Relaxed point defects in Ta2Mo2C3 (C2/m)

Each is one defect in a periodic cell, named by the atoms that it adds and removes. Nearby atoms may have rearranged, and its site needn't be the most stable one. Unless it was free, the lattice is the bulk crystal's, which may come from another functional.

Ge in place of one Ta atom (C27GeMo18Ta17), relaxed in r2SCAN:
63
Lattice="0 -9.2873 0 -6.2353 4.6436 5.2366 -9.1759 0 -5.26" pbc="T T T"
C -6.934 -7.754 -3.961
Mo -8.229 -6.18 -3.328
Mo -8.254 -3.103 -3.335
Mo -8.289 -0.017 -3.325
Mo -6.199 -4.635 -1.96
Mo -6.186 -1.522 -2.021
Mo -6.25 -7.757 -1.937
Mo -11.284 -6.17 -1.918
Mo -11.292 -3.119 -1.95
Mo -11.265 -0.015 -1.948
C -2.265 -7.732 -1.288
C -7.475 -6.171 -1.293
C -12.577 -4.645 -1.339
C -7.454 -3.093 -1.312
C -12.569 -1.566 -1.306
C -7.453 -0.025 -1.296
C -12.569 1.553 -1.32
Ta -3.726 -6.181 -0.676
Ta -8.914 -4.646 -0.717
Ta -13.973 -3.14 -0.663
Ta -3.728 -3.091 -0.701
Ta -8.896 -1.554 -0.701
Ta -14.007 -0.006 -0.691
Ta -3.739 0.004 -0.717
Ta -8.884 1.528 -0.692
Ta -13.966 3.132 -0.668
C -5.126 -7.73 -0.06
C -5.143 -4.642 -0.073
C -5.124 -1.542 -0.053
C -10.321 -3.146 0.04
C -10.29 -0.014 0
C -10.285 3.076 -0.049
Ta -6.527 -6.19 0.637
Ta -6.508 -3.084 0.617
Ta -11.702 -1.566 0.638
Ta -11.697 1.553 0.628
Ta -1.41 -7.73 0.677
Ta -1.409 -4.644 0.654
Ta -1.413 -1.552 0.669
Ta -6.509 0.002 0.666
C -7.945 -4.659 1.231
C -7.932 -1.495 1.229
C -7.958 1.531 1.247
C -2.847 -6.188 1.273
C -2.849 -3.094 1.263
C -13.138 0.003 1.261
C -2.862 0 1.255
C -13.165 3.088 1.257
Ge -11.143 -4.458 1.6
Mo -4.127 -4.637 1.874
Mo -9.079 -3.075 1.915
Mo -4.131 -1.543 1.922
Mo -9.243 0.014 1.893
Mo -4.136 1.541 1.907
Mo -9.247 3.09 1.868
Mo -7.216 -4.652 3.298
Mo -7.209 -1.529 3.301
Mo -7.215 1.554 3.302
C -8.515 0.005 3.923
C -8.51 3.099 3.925
C -6.244 -4.647 5.22
C -6.237 -1.55 5.226
C -6.24 1.549 5.213

Ge in place of one Mo atom (C27GeMo17Ta18), relaxed in r2SCAN:
63
Lattice="0 -9.2873 0 -6.2353 4.6436 5.2366 -9.1759 0 -5.26" pbc="T T T"
C -9.164 -6.199 -5.249
C -9.164 -3.084 -5.247
C -9.16 0.002 -5.244
Mo -8.136 -6.252 -3.333
Mo -8.126 -3.044 -3.337
Ge -8.977 0.024 -3.006
Mo -6.051 -7.725 -1.963
Mo -6.107 -4.644 -1.95
Mo -6.054 -1.558 -1.964
Mo -11.276 -6.187 -1.935
Mo -11.274 -3.096 -1.934
Mo -11.348 0.002 -1.922
C -2.292 -7.731 -1.311
C -7.396 -6.199 -1.314
C -12.541 -4.642 -1.295
C -2.279 -4.641 -1.286
C -7.398 -3.085 -1.316
C -12.569 -1.568 -1.285
C -2.29 -1.552 -1.306
C -7.323 0.003 -1.336
C -12.57 1.571 -1.285
Ta -3.732 -6.194 -0.686
Ta -8.867 -4.641 -0.698
Ta -14.002 -3.115 -0.688
Ta -3.731 -3.088 -0.684
Ta -8.834 -1.538 -0.695
Ta -14.014 0.001 -0.69
Ta -3.728 0.002 -0.688
Ta -8.834 1.547 -0.685
Ta -14.002 3.118 -0.684
C -5.112 -7.733 0.008
C -10.255 -6.191 -0.032
C -5.124 -4.641 -0.006
C -10.255 -3.091 -0.034
C -5.112 -1.549 0.007
C -10.234 0.002 -0.025
Ta -1.411 -7.726 0.637
Ta -6.522 -6.187 0.641
Ta -6.524 -3.095 0.639
Ta -1.407 -1.554 0.642
Ta -11.695 -4.644 0.691
Ta -1.39 -4.641 0.664
Ta -11.65 -1.524 0.657
Ta -6.492 0.002 0.678
Ta -11.648 1.528 0.656
C -2.841 -6.179 1.281
C -7.975 -4.641 1.252
C -13.071 -3.096 1.266
C -2.84 -3.103 1.282
C -7.949 -1.535 1.265
C -13.142 -0.001 1.266
C -2.874 0.002 1.276
C -7.946 1.54 1.27
C -13.072 3.099 1.267
Mo -4.119 -4.642 1.925
Mo -9.249 -3.073 1.888
Mo -4.134 -1.561 1.934
Mo -9.246 0.002 1.909
Mo -4.132 1.564 1.934
Mo -9.247 3.078 1.891
Mo -7.269 -4.641 3.287
Mo -7.219 -1.543 3.302
Mo -7.218 1.547 3.305

Ge in place of one C atom (C26GeMo18Ta18), relaxed in r2SCAN:
63
Lattice="0 -9.2873 0 -6.2353 4.6436 5.2366 -9.1759 0 -5.26" pbc="T T T"
Mo -8.297 0.002 -3.46
Mo -8.218 -6.197 -3.313
Mo -8.217 -3.086 -3.313
Mo -5.887 -7.412 -2.095
Mo -5.886 -1.871 -2.095
Mo -6.1 -4.641 -1.951
Mo -11.281 0.002 -1.957
Mo -11.275 -6.19 -1.945
Mo -11.275 -3.093 -1.945
C -2.311 -7.749 -1.281
C -7.426 -6.172 -1.296
C -12.565 -4.641 -1.303
C -2.282 -4.641 -1.262
C -7.426 -3.111 -1.296
C -12.575 -1.541 -1.309
C -2.311 -1.534 -1.281
Ge -7.087 0.002 -1.303
C -12.575 1.546 -1.309
Ta -3.758 -6.18 -0.698
Ta -8.869 -4.641 -0.673
Ta -14.007 -3.08 -0.7
Ta -3.758 -3.103 -0.698
Ta -8.92 -1.601 -0.671
Ta -14.021 0.002 -0.701
Ta -3.807 0.002 -0.701
Ta -8.92 1.606 -0.672
Ta -14.007 3.085 -0.699
C -10.287 -6.18 -0.007
C -5.139 -4.641 0.03
C -10.287 -3.102 -0.007
C -5.158 -1.545 0.023
C -10.27 0.002 -0.021
C -5.158 1.55 0.023
Ta -11.676 -1.539 0.647
Ta -11.676 1.544 0.647
Ta -1.417 -7.734 0.672
Ta -6.546 -6.201 0.654
Ta -11.695 -4.641 0.657
Ta -1.39 -4.641 0.701
Ta -6.546 -3.082 0.654
Ta -1.417 -1.549 0.672
Ta -6.419 0.002 1.094
C -2.833 -6.184 1.273
C -7.99 -4.641 1.283
C -13.151 -3.095 1.26
C -2.833 -3.099 1.273
C -7.994 -1.537 1.28
C -13.158 0.002 1.258
C -2.859 0.002 1.258
C -7.994 1.542 1.28
C -13.151 3.1 1.26
Mo -4.088 -4.642 1.919
Mo -9.299 -3.081 1.927
Mo -4.092 -1.548 1.935
Mo -9.289 0.002 1.915
Mo -4.092 1.553 1.936
Mo -9.299 3.085 1.927
Mo -7.27 -4.641 3.327
Mo -7.261 -1.536 3.33
Mo -7.261 1.541 3.33
C -6.261 -4.641 5.164
C -6.24 -1.547 5.226
C -6.24 1.552 5.226

Al in place of one Ta atom (AlC27Mo18Ta17), relaxed in r2SCAN:
63
Lattice="0 -9.2873 0 -6.2353 4.6436 5.2366 -9.1759 0 -5.26" pbc="T T T"
Mo -8.18 -6.204 -3.327
Mo -8.181 -3.079 -3.327
Mo -8.226 0.002 -3.317
Mo -6.151 -7.739 -1.956
Mo -6.151 -1.544 -1.957
Mo -11.265 -6.185 -1.942
Mo -6.158 -4.641 -1.942
Mo -11.265 -3.098 -1.942
Mo -11.261 0.002 -1.947
C -2.284 -7.739 -1.282
C -7.427 -6.195 -1.289
C -12.534 -4.641 -1.282
C -2.286 -4.641 -1.288
C -7.427 -3.088 -1.289
C -12.558 -1.554 -1.304
C -2.284 -1.544 -1.282
C -7.426 0.002 -1.3
C -12.558 1.558 -1.304
Ta -3.74 -6.189 -0.681
Ta -8.883 -4.641 -0.696
Ta -13.973 -3.116 -0.664
Ta -3.74 -3.094 -0.681
Ta -8.877 -1.55 -0.689
Ta -14.004 0.002 -0.686
Ta -3.739 0.002 -0.69
Ta -8.877 1.555 -0.689
Ta -13.973 3.12 -0.664
C -5.136 -7.736 -0.008
C -10.291 -6.166 -0.004
C -5.137 -4.641 -0.006
C -10.29 -3.117 -0.004
C -5.136 -1.546 -0.008
C -10.275 0.002 -0.01
Ta -1.395 -7.732 0.683
Ta -6.536 -6.189 0.665
Al -11.61 -4.641 0.694
Ta -1.391 -4.641 0.67
Ta -6.536 -3.093 0.666
Ta -11.679 -1.551 0.655
Ta -1.395 -1.55 0.683
Ta -6.538 0.002 0.66
Ta -11.68 1.555 0.655
C -2.842 -6.189 1.273
C -7.994 -4.641 1.268
C -13.079 -3.141 1.262
C -2.842 -3.093 1.273
C -7.984 -1.544 1.27
C -13.118 0.002 1.264
C -2.849 0.002 1.269
C -7.984 1.549 1.271
C -13.079 3.146 1.262
Mo -4.099 -4.641 1.93
Mo -9.276 -3.092 1.906
Mo -4.12 -1.546 1.926
Mo -9.268 0.002 1.914
Mo -4.119 1.55 1.926
Mo -9.276 3.096 1.905
Mo -7.242 -4.641 3.309
Mo -7.24 -1.554 3.306
Mo -7.24 1.558 3.306
C -6.232 -4.641 5.224
C -6.228 -1.546 5.229
C -6.228 1.551 5.228

Al in place of one Mo atom (AlC27Mo17Ta18), relaxed in r2SCAN:
63
Lattice="0 -9.2873 0 -6.2353 4.6436 5.2366 -9.1759 0 -5.26" pbc="T T T"
C -9.16 0.002 -5.201
Mo -8.19 -6.177 -3.317
Mo -8.186 -3.108 -3.318
Al -8.224 0.004 -3.314
Mo -6.084 -7.714 -1.944
Mo -11.266 -6.175 -1.94
Mo -6.126 -4.642 -1.949
Mo -11.266 -3.108 -1.939
Mo -6.084 -1.569 -1.944
Mo -11.331 0.002 -1.905
C -7.404 0.002 -1.36
C -2.285 -7.738 -1.285
C -7.416 -6.191 -1.301
C -12.553 -4.642 -1.292
C -2.286 -4.642 -1.29
C -7.416 -3.092 -1.301
C -12.564 -1.563 -1.289
C -2.286 -1.545 -1.285
C -12.564 1.568 -1.289
Ta -3.734 -6.192 -0.687
Ta -8.881 -4.642 -0.702
Ta -14.018 -3.099 -0.697
Ta -3.734 -3.091 -0.687
Ta -8.858 -1.539 -0.686
Ta -14.002 0.002 -0.699
Ta -3.72 0.002 -0.664
Ta -8.859 1.544 -0.687
Ta -14.019 3.104 -0.697
C -5.12 -7.735 0.007
C -5.135 -4.641 -0.007
C -10.27 -3.091 -0.013
C -5.12 -1.547 0.007
C -10.261 0.002 -0.031
C -10.27 3.096 -0.013
Ta -6.526 0.002 0.633
Ta -1.393 -7.738 0.664
Ta -6.534 -6.187 0.652
Ta -11.691 -4.643 0.68
Ta -1.392 -4.641 0.681
Ta -6.534 -3.096 0.653
Ta -11.681 -1.544 0.676
Ta -1.394 -1.546 0.663
Ta -11.681 1.55 0.677
C -2.85 -6.181 1.281
C -7.981 -4.642 1.264
C -13.127 -3.112 1.271
C -2.85 -3.102 1.281
C -7.967 -1.539 1.267
C -13.14 0.002 1.263
C -2.836 0.002 1.296
C -7.967 1.543 1.267
C -13.128 3.118 1.271
Mo -4.135 -4.641 1.939
Mo -9.262 -3.085 1.907
Mo -4.126 -1.563 1.924
Mo -9.263 0.002 1.896
Mo -4.126 1.567 1.924
Mo -9.261 3.089 1.909
Mo -7.243 -4.641 3.3
Mo -7.241 -1.547 3.306
Mo -7.241 1.552 3.306
C -6.235 -1.546 5.234
C -6.235 1.55 5.234

Al in place of one C atom (AlC26Mo18Ta18), relaxed in r2SCAN:
63
Lattice="0 -9.2873 0 -6.2353 4.6436 5.2366 -9.1759 0 -5.26" pbc="T T T"
Mo -8.212 0 -3.354
Mo -8.23 -6.192 -3.326
Mo -8.23 -3.095 -3.326
Mo -5.918 -7.363 -2.169
Mo -5.918 -1.924 -2.169
Mo -11.277 -6.195 -1.956
Mo -6.105 -4.644 -1.955
Mo -11.277 -3.093 -1.956
Mo -11.279 0 -1.959
C -2.329 -7.759 -1.275
C -7.437 -6.169 -1.308
C -12.568 -4.644 -1.31
C -7.437 -3.118 -1.308
C -12.588 -1.543 -1.328
C -2.329 -1.528 -1.275
C -12.588 1.543 -1.328
C -2.314 -4.644 -1.243
Al -6.746 0 -1.169
Ta -3.774 -6.185 -0.695
Ta -8.873 -4.644 -0.685
Ta -14.021 -3.092 -0.697
Ta -3.774 -3.102 -0.695
Ta -8.863 -1.549 -0.691
Ta -14.037 0 -0.718
Ta -3.835 0 -0.729
Ta -8.863 1.549 -0.691
Ta -14.021 3.092 -0.697
C -0.017 -6.196 -0.004
C -5.159 -4.644 0.024
C -10.262 -3.08 -0.036
C -0.017 -3.091 -0.004
C -5.23 -1.501 -0.015
C -10.263 0 -0.034
C -0.011 0 -0.005
C -5.23 1.501 -0.015
C -10.262 3.08 -0.036
Ta -6.558 -6.21 0.645
Ta -11.684 -4.644 0.643
Ta -6.558 -3.077 0.645
Ta -11.667 -1.535 0.609
Ta -11.667 1.535 0.609
Ta -1.424 -7.75 0.686
Ta -1.408 -4.644 0.711
Ta -1.424 -1.537 0.686
C -13.141 -3.097 1.238
C -13.158 0 1.243
Ta -6.464 0 1.239
C -2.878 0 1.249
C -13.141 3.097 1.238
C -2.856 -6.187 1.269
C -7.997 -4.644 1.28
C -2.856 -3.101 1.269
C -8.011 -1.539 1.297
C -8.011 1.539 1.297
Mo -4.121 -4.644 1.921
Mo -9.31 -3.086 1.915
Mo -4.109 -1.551 1.927
Mo -9.322 0 1.922
Mo -4.109 1.551 1.927
Mo -9.31 3.086 1.915
Mo -7.284 -4.644 3.313
Mo -7.286 -1.552 3.369
Mo -7.286 1.552 3.369

Zn in place of one Ta atom (C27Mo18Ta17Zn), relaxed in r2SCAN:
63
Lattice="0 -9.2873 0 -6.2353 4.6436 5.2366 -9.1759 0 -5.26" pbc="T T T"
Mo -8.226 -6.185 -3.333
Mo -8.226 -3.102 -3.333
Mo -8.244 0 -3.333
Mo -6.17 -7.723 -1.955
Mo -6.17 -1.565 -1.955
Mo -11.274 -6.175 -1.925
Mo -6.168 -4.644 -1.948
Mo -11.274 -3.112 -1.925
Mo -11.26 0 -1.947
C -2.284 -7.739 -1.297
C -7.446 -6.187 -1.298
C -12.575 -4.644 -1.341
C -2.286 -4.644 -1.305
C -7.446 -3.101 -1.298
C -12.563 -1.559 -1.313
C -2.284 -1.548 -1.297
C -7.423 0 -1.312
C -12.563 1.559 -1.313
Ta -3.74 -6.192 -0.7
Ta -8.911 -4.644 -0.697
Ta -13.964 -3.131 -0.664
Ta -3.74 -3.095 -0.7
Ta -8.87 -1.541 -0.705
Ta -14.007 0 -0.691
Ta -3.74 0 -0.701
Ta -8.87 1.541 -0.705
Ta -13.964 3.131 -0.664
C -5.136 -7.737 -0.023
C -5.148 -4.644 -0.04
C -10.28 -3.09 -0.026
C -5.136 -1.551 -0.023
C -10.281 0 -0.017
C -10.28 3.09 -0.026
Ta -11.692 -1.562 0.647
Ta -11.692 1.562 0.647
Ta -1.407 -7.731 0.68
Ta -6.541 -6.19 0.654
Ta -1.409 -4.644 0.663
Ta -6.541 -3.097 0.654
Ta -1.407 -1.556 0.68
Ta -6.534 0 0.654
Zn -11.398 -4.644 1.221
C -2.852 -6.191 1.267
C -7.995 -4.644 1.261
C -13.126 -3.102 1.273
C -2.852 -3.096 1.267
C -7.974 -1.536 1.259
C -13.128 0 1.258
C -2.859 0 1.263
C -7.974 1.536 1.259
C -13.126 3.102 1.273
Mo -4.117 -4.644 1.878
Mo -9.259 -3.071 1.879
Mo -4.13 -1.548 1.912
Mo -9.272 0 1.893
Mo -4.13 1.548 1.912
Mo -9.259 3.071 1.879
Mo -7.246 -4.644 3.308
Mo -7.229 -1.551 3.31
Mo -7.229 1.551 3.31
C -6.239 -4.644 5.216
C -6.237 -1.549 5.22
C -6.237 1.549 5.22

Zn in place of one Mo atom (C27Mo17Ta18Zn), relaxed in r2SCAN:
63
Lattice="0 -9.2873 0 -6.2353 4.6436 5.2366 -9.1759 0 -5.26" pbc="T T T"
C -9.178 0 -5.25
Mo -8.156 -6.186 -3.331
Mo -8.156 -3.101 -3.331
Zn -8.691 0 -3.104
Mo -6.098 -7.734 -1.961
Mo -6.118 -4.644 -1.955
Mo -6.098 -1.553 -1.961
Mo -11.273 -6.174 -1.94
Mo -11.273 -3.113 -1.94
Mo -11.327 0 -1.921
C -2.295 -7.736 -1.301
C -7.414 -6.195 -1.312
C -12.553 -4.644 -1.285
C -2.282 -4.644 -1.291
C -7.414 -3.092 -1.312
C -12.564 -1.566 -1.296
C -2.295 -1.551 -1.301
C -7.379 0 -1.325
C -12.564 1.566 -1.296
Ta -3.737 -6.196 -0.691
Ta -8.882 -4.644 -0.713
Ta -14.011 -3.113 -0.666
Ta -3.737 -3.091 -0.691
Ta -8.843 -1.541 -0.666
Ta -14.001 0 -0.711
Ta -3.731 0 -0.681
Ta -8.843 1.541 -0.666
Ta -14.011 3.113 -0.666
C -5.121 -7.737 0
C -10.269 -6.19 -0.025
C -5.133 -4.644 -0.008
C -10.269 -3.097 -0.025
C -15.407 -1.551 -0.023
C -5.121 -1.55 0
C -10.245 0 -0.038
C -15.407 1.551 -0.023
Ta -1.402 -7.74 0.636
Ta -6.529 -6.188 0.643
Ta -6.529 -3.099 0.643
Ta -1.402 -1.548 0.636
Ta -11.706 -4.644 0.702
Ta -1.392 -4.644 0.675
Ta -11.66 -1.528 0.651
Ta -6.505 0 0.67
Ta -11.66 1.528 0.651
C -7.984 -4.644 1.247
C -2.849 -6.183 1.276
C -13.092 -3.079 1.27
C -2.849 -3.104 1.276
C -7.956 -1.543 1.275
C -13.132 0 1.252
C -2.847 0 1.28
C -7.956 1.543 1.275
C -13.092 3.079 1.27
Mo -4.128 -4.644 1.936
Mo -9.262 -3.087 1.898
Mo -4.125 -1.559 1.925
Mo -9.262 0 1.903
Mo -4.125 1.559 1.925
Mo -9.262 3.087 1.898
Mo -7.27 -4.644 3.278
Mo -7.232 -1.546 3.303
Mo -7.232 1.546 3.303

Zn in place of one C atom (C26Mo18Ta18Zn), relaxed in r2SCAN:
63
Lattice="0 -9.2873 0 -6.2353 4.6436 5.2366 -9.1759 0 -5.26" pbc="T T T"
C -6.926 -7.749 -3.966
C -6.933 -4.644 -3.969
C -6.926 -1.538 -3.966
Mo -8.315 0 -3.469
Mo -8.227 -6.209 -3.311
Mo -8.227 -3.078 -3.311
Mo -5.906 -7.447 -2.075
Mo -5.906 -1.84 -2.075
Mo -11.273 0 -1.955
Mo -11.276 -6.195 -1.947
Mo -6.092 -4.644 -1.95
Mo -11.276 -3.092 -1.947
C -2.305 -7.746 -1.288
C -7.424 -6.179 -1.301
C -12.564 -4.644 -1.301
C -2.276 -4.644 -1.27
C -7.424 -3.109 -1.301
C -12.568 -1.544 -1.304
C -2.305 -1.541 -1.288
Zn -7.17 0 -1.326
C -12.568 1.544 -1.304
Ta -3.75 -6.182 -0.7
Ta -8.878 -4.644 -0.68
Ta -14.001 -3.081 -0.701
Ta -3.75 -3.106 -0.7
Ta -8.944 -1.609 -0.672
Ta -14.016 0 -0.692
Ta -3.802 0 -0.705
Ta -8.944 1.609 -0.672
Ta -14.001 3.081 -0.701
C -5.138 -4.644 0.024
C -10.294 -3.109 -0.002
C -5.159 -1.546 0.014
C -10.278 0 -0.009
C -5.159 1.546 0.014
C -10.294 3.109 -0.002
Ta -6.556 -6.208 0.642
Ta -6.556 -3.079 0.642
Ta -1.418 -7.736 0.673
Ta -11.7 -4.644 0.684
Ta -1.394 -4.644 0.695
Ta -1.418 -1.551 0.673
Ta -11.674 -1.538 0.664
Ta -11.674 1.538 0.664
Ta -6.436 0 1.021
C -2.843 -6.192 1.27
C -7.993 -4.644 1.281
C -2.843 -3.095 1.27
C -7.995 -1.543 1.274
C -2.865 0 1.263
C -7.995 1.543 1.274
Mo -4.098 -4.644 1.907
Mo -9.301 -3.082 1.925
Mo -4.106 -1.549 1.932
Mo -9.279 0 1.91
Mo -4.106 1.549 1.932
Mo -9.301 3.082 1.925
Mo -7.269 -4.644 3.324
Mo -7.243 -1.535 3.325
Mo -7.243 1.535 3.325
C -6.258 -4.644 5.159
C -6.241 -1.547 5.229
C -6.241 1.547 5.229

Mn in place of one Ta atom (C27MnMo18Ta17, net moment 4.1 μB), relaxed in r2SCAN:
63
Lattice="0 -9.2873 0 -6.2353 4.6436 5.2366 -9.1759 0 -5.26" pbc="T T T"
Mo -8.21 -6.183 -3.323
Mo -8.21 -3.104 -3.323
Mo -8.207 0 -3.328
Mo -6.169 -7.722 -1.949
Mo -11.264 -6.191 -1.935
Mo -6.147 -4.644 -1.943
Mo -11.264 -3.096 -1.935
Mo -6.169 -1.566 -1.949
Mo -11.262 0 -1.943
C -2.286 -7.74 -1.286
C -7.432 -6.19 -1.289
C -12.558 -4.644 -1.314
C -2.285 -4.644 -1.292
C -7.432 -3.098 -1.289
C -12.559 -1.555 -1.3
C -2.286 -1.547 -1.286
C -7.426 0 -1.297
C -12.559 1.555 -1.3
Ta -3.742 -6.195 -0.694
Ta -8.896 -4.644 -0.69
Ta -13.974 -3.116 -0.658
Ta -3.742 -3.093 -0.694
Ta -8.871 -1.541 -0.701
Ta -14.003 0 -0.684
Ta -3.74 0 -0.683
Ta -8.871 1.541 -0.701
Ta -13.974 3.116 -0.658
C -5.138 -7.739 -0.01
C -5.141 -4.644 -0.014
C -10.288 -3.11 0.005
C -5.138 -1.548 -0.01
C -10.276 0 -0.014
C -10.288 3.11 0.005
Mn -11.648 -4.644 0.636
Ta -1.4 -7.734 0.685
Ta -6.542 -6.19 0.666
Ta -1.402 -4.644 0.669
Ta -6.542 -3.098 0.666
Ta -11.679 -1.557 0.662
Ta -1.4 -1.553 0.685
Ta -6.534 0 0.667
Ta -11.679 1.557 0.662
C -2.848 -6.193 1.271
C -7.998 -4.644 1.268
C -13.091 -3.121 1.279
C -2.848 -3.094 1.271
C -7.986 -1.546 1.268
C -13.125 0 1.266
C -2.849 0 1.275
C -7.986 1.546 1.268
C -13.091 3.121 1.279
Mo -4.107 -4.644 1.898
Mo -9.27 -3.081 1.891
Mo -4.124 -1.546 1.924
Mo -9.275 0 1.91
Mo -4.124 1.546 1.924
Mo -9.27 3.081 1.891
Mo -7.249 -4.644 3.312
Mo -7.235 -1.552 3.31
Mo -7.235 1.552 3.31
C -6.233 -4.644 5.226
C -6.234 -1.549 5.227
C -6.234 1.549 5.227

Mn in place of one Mo atom (C27MnMo17Ta18, net moment 2.9 μB), relaxed in r2SCAN:
63
Lattice="0 -9.2873 0 -6.2353 4.6436 5.2366 -9.1759 0 -5.26" pbc="T T T"
C -9.179 -6.193 -5.251
C -9.179 -3.094 -5.251
C -9.174 0 -5.21
Mo -8.152 -6.186 -3.331
Mo -8.152 -3.102 -3.331
Mn -8.132 0 -3.334
Mo -6.121 -7.732 -1.941
Mo -11.283 -6.182 -1.945
Mo -6.134 -4.644 -1.946
Mo -11.283 -3.106 -1.945
Mo -6.121 -1.555 -1.941
Mo -11.349 0 -1.912
C -2.288 -7.74 -1.283
C -7.426 -6.194 -1.302
C -12.564 -4.644 -1.29
C -2.288 -4.644 -1.289
C -7.426 -3.093 -1.302
C -12.576 -1.567 -1.292
C -2.288 -1.547 -1.283
C -7.427 0 -1.339
C -12.576 1.567 -1.292
Ta -3.737 -6.194 -0.683
Ta -8.884 -4.644 -0.697
Ta -14.026 -3.107 -0.686
Ta -3.737 -3.093 -0.683
Ta -8.866 -1.539 -0.69
Ta -14.012 0 -0.704
Ta -3.728 0 -0.666
Ta -8.866 1.539 -0.69
Ta -14.026 3.107 -0.686
C -10.274 -6.192 -0.021
C -5.14 -4.644 -0.009
C -10.274 -3.096 -0.021
C -5.13 -1.546 -0.004
C -10.274 0 -0.034
C -5.13 1.547 -0.004
Ta -1.396 -7.746 0.663
Ta -6.538 -6.19 0.652
Ta -11.678 -4.644 0.665
Ta -1.402 -4.644 0.677
Ta -6.538 -3.097 0.652
Ta -11.668 -1.546 0.659
Ta -1.396 -1.541 0.663
Ta -6.525 0 0.656
Ta -11.668 1.546 0.659
C -2.855 -6.187 1.279
C -7.987 -4.644 1.259
C -13.129 -3.107 1.273
C -2.855 -3.1 1.279
C -7.978 -1.543 1.264
C -13.13 0 1.255
C -2.839 0 1.296
C -7.978 1.543 1.264
C -13.129 3.107 1.273
Mo -4.144 -4.644 1.939
Mo -9.265 -3.087 1.913
Mo -4.137 -1.559 1.926
Mo -9.27 0 1.906
Mo -4.137 1.559 1.926
Mo -9.265 3.087 1.913
Mo -7.256 -4.644 3.283
Mo -7.238 -1.548 3.305
Mo -7.238 1.548 3.305

Mn in place of one C atom (C26MnMo18Ta18), relaxed in r2SCAN:
63
Lattice="0 -9.2873 0 -6.2353 4.6436 5.2366 -9.1759 0 -5.26" pbc="T T T"
C -6.941 -7.748 -3.961
C -6.941 -1.539 -3.961
Mo -8.401 0 -3.394
Mo -8.197 -6.204 -3.316
Mo -8.197 -3.083 -3.316
Mo -5.913 -7.446 -1.969
Mo -6.083 -4.644 -1.957
Mo -5.913 -1.841 -1.969
Mo -11.271 -6.193 -1.924
Mo -11.271 -3.094 -1.924
Mo -11.282 0 -1.937
Mn -7.173 0 -1.641
C -2.305 -7.735 -1.284
C -7.434 -6.159 -1.288
C -12.57 -4.644 -1.286
C -2.275 -4.644 -1.278
C -7.434 -3.128 -1.288
C -2.305 -1.552 -1.284
C -12.566 -1.55 -1.296
C -12.566 1.55 -1.296
Ta -3.731 -6.174 -0.675
Ta -8.88 -4.644 -0.662
Ta -14.014 -3.086 -0.709
Ta -3.731 -3.113 -0.675
Ta -8.883 -1.56 -0.689
Ta -14.015 0 -0.693
Ta -3.778 0 -0.665
Ta -8.883 1.56 -0.689
Ta -14.014 3.086 -0.709
C -0.004 -6.19 -0.003
C -5.129 -4.644 0.036
C -10.286 -3.089 0
C -0.004 -3.097 -0.003
C -5.135 -1.562 0.039
C -10.281 0 -0.008
C -5.135 1.562 0.039
C -10.286 3.089 0
Ta -1.413 -7.734 0.667
Ta -6.548 -6.194 0.666
Ta -11.725 -4.644 0.691
Ta -1.392 -4.644 0.697
Ta -6.548 -3.093 0.666
Ta -1.413 -1.553 0.667
Ta -11.677 -1.544 0.672
Ta -6.539 0 0.748
Ta -11.677 1.544 0.672
C -2.833 -6.187 1.291
C -8.004 -4.644 1.28
C -2.833 -3.101 1.291
C -7.995 -1.553 1.278
C -13.15 0 1.264
C -2.864 0 1.284
C -7.995 1.553 1.278
Mo -4.099 -4.644 1.929
Mo -9.302 -3.079 1.918
Mo -4.113 -1.566 1.929
Mo -9.272 0 1.899
Mo -4.113 1.566 1.929
Mo -9.302 3.079 1.918
Mo -7.306 -4.644 3.297
Mo -7.245 -1.542 3.314
Mo -7.245 1.542 3.314
C -6.268 -4.644 5.137

Ti in place of one Ta atom (C27Mo18Ta17Ti), relaxed in r2SCAN:
63
Lattice="0 -9.2873 0 -6.2353 4.6436 5.2366 -9.1759 0 -5.26" pbc="T T T"
Mo -8.172 -6.191 -3.325
Mo -8.172 -3.092 -3.325
Mo -8.16 0.002 -3.331
Mo -6.152 -7.727 -1.941
Mo -11.269 -6.188 -1.938
Mo -6.14 -4.641 -1.94
Mo -11.269 -3.095 -1.939
Mo -6.152 -1.556 -1.941
Mo -11.273 0.002 -1.946
C -2.283 -7.737 -1.282
C -7.427 -6.187 -1.288
C -12.555 -4.641 -1.299
C -2.283 -4.641 -1.28
C -7.427 -3.096 -1.288
C -12.556 -1.548 -1.298
C -2.283 -1.546 -1.282
C -7.424 0.002 -1.293
C -12.557 1.552 -1.298
Ta -3.736 -6.19 -0.683
Ta -8.887 -4.641 -0.68
Ta -13.993 -3.101 -0.683
Ta -3.736 -3.092 -0.683
Ta -8.873 -1.544 -0.691
Ta -14.004 0.002 -0.688
Ta -3.736 0.002 -0.682
Ta -8.873 1.549 -0.691
Ta -13.993 3.105 -0.683
C -5.135 -7.737 -0.007
C -10.283 -6.176 -0.001
C -15.406 -4.641 -0.025
C -5.134 -4.641 -0.005
C -10.282 -3.106 -0.001
C -15.404 -1.547 -0.025
C -5.135 -1.546 -0.007
C -10.272 0.002 -0.013
C -15.404 1.551 -0.025
Ti -11.683 -4.641 0.608
Ta -1.393 -7.736 0.677
Ta -6.536 -6.188 0.667
Ta -1.394 -4.641 0.68
Ta -6.536 -3.095 0.667
Ta -11.67 -1.557 0.662
Ta -1.393 -1.547 0.677
Ta -6.533 0.002 0.666
Ta -11.67 1.562 0.662
C -2.844 -6.189 1.277
C -7.989 -4.641 1.271
C -13.093 -3.115 1.261
C -2.844 -3.094 1.277
C -7.984 -1.545 1.269
C -13.118 0.002 1.265
C -2.844 0.002 1.275
C -7.983 1.549 1.269
C -13.093 3.119 1.261
Mo -4.12 -4.641 1.924
Mo -9.264 -3.084 1.911
Mo -4.122 -1.546 1.926
Mo -9.269 0.002 1.921
Mo -4.122 1.55 1.926
Mo -9.264 3.089 1.91
Mo -7.241 -4.641 3.308
Mo -7.238 -1.545 3.305
Mo -7.238 1.549 3.305
